Relaxed structures from a DFT study of NMe3 adsorbed on bare NiSi(010), in the setting Pnma, whose b is the shortest axis

They can include metastable forms and reference structures, such as a clean host or a free molecule. Learned potentials proposed many of the starting structures, and made any amorphous part.

A slab (40 Ni and 40 Si atoms), relaxed in vdW-DF2 with the first 32 atoms held:
80
Lattice="10.5823 0 0 0 11.5342 0 0 0 29.1088" pbc="T T F"
Si 4.347 0.486 5.198
Si 9.638 0.486 5.198
Si 1.701 2.396 5.198
Si 6.992 2.396 5.198
Ni 5.248 3.97 5.198
Ni 10.54 3.97 5.198
Ni 2.602 4.68 5.198
Ni 7.894 4.68 5.198
Si 4.347 6.254 5.198
Si 9.638 6.254 5.198
Si 1.701 8.164 5.198
Si 6.992 8.164 5.198
Ni 5.248 9.738 5.198
Ni 10.54 9.738 5.198
Ni 2.602 10.447 5.198
Ni 7.894 10.447 5.198
Ni 2.688 1.087 6.938
Ni 7.98 1.087 6.938
Ni 0.043 1.796 6.938
Ni 5.334 1.796 6.938
Si 3.59 3.37 6.938
Si 8.881 3.37 6.938
Si 0.944 5.28 6.938
Si 6.236 5.28 6.938
Ni 2.688 6.854 6.938
Ni 7.98 6.854 6.938
Ni 0.043 7.564 6.938
Ni 5.334 7.564 6.938
Si 3.59 9.138 6.938
Si 8.881 9.138 6.938
Si 0.944 11.048 6.938
Si 6.236 11.048 6.938
Si 4.29 6.138 8.565
Si 9.581 6.138 8.565
Si 1.642 8.28 8.565
Si 6.933 8.28 8.564
Si 4.306 0.535 8.697
Si 9.598 0.535 8.697
Si 1.663 2.349 8.697
Si 6.954 2.348 8.696
Ni 5.233 3.943 8.671
Ni 10.524 3.943 8.671
Ni 2.593 4.568 8.697
Ni 7.885 4.568 8.699
Ni 5.237 9.849 8.697
Ni 10.528 9.849 8.697
Ni 2.585 10.476 8.67
Ni 7.877 10.476 8.669
Ni 2.66 6.903 10.102
Ni 7.952 6.903 10.101
Ni 0.013 7.513 10.108
Ni 5.304 7.514 10.108
Si 0.913 5.373 10.223
Si 6.204 5.374 10.222
Si 3.556 9.046 10.22
Si 8.848 9.046 10.22
Ni 2.757 1.204 10.466
Ni 8.049 1.204 10.465
Ni 0.114 1.679 10.461
Ni 5.405 1.679 10.461
Si 3.849 3.444 10.76
Si 9.138 3.443 10.759
Si 1.197 10.973 10.758
Si 6.487 10.972 10.758
Ni 2.481 4.937 11.883
Ni 7.772 4.938 11.882
Ni 5.119 9.478 11.886
Ni 10.41 9.477 11.886
Si 0.918 3.221 12.005
Si 6.21 3.221 12.004
Si 3.556 11.194 12.011
Si 8.846 11.193 12.011
Ni 5.11 5.296 12.272
Ni 10.401 5.297 12.273
Si 3.651 7.117 12.35
Si 8.942 7.117 12.349
Ni 2.456 9.116 12.269
Ni 7.746 9.115 12.268
Si 0.992 7.306 12.382
Si 6.282 7.306 12.382
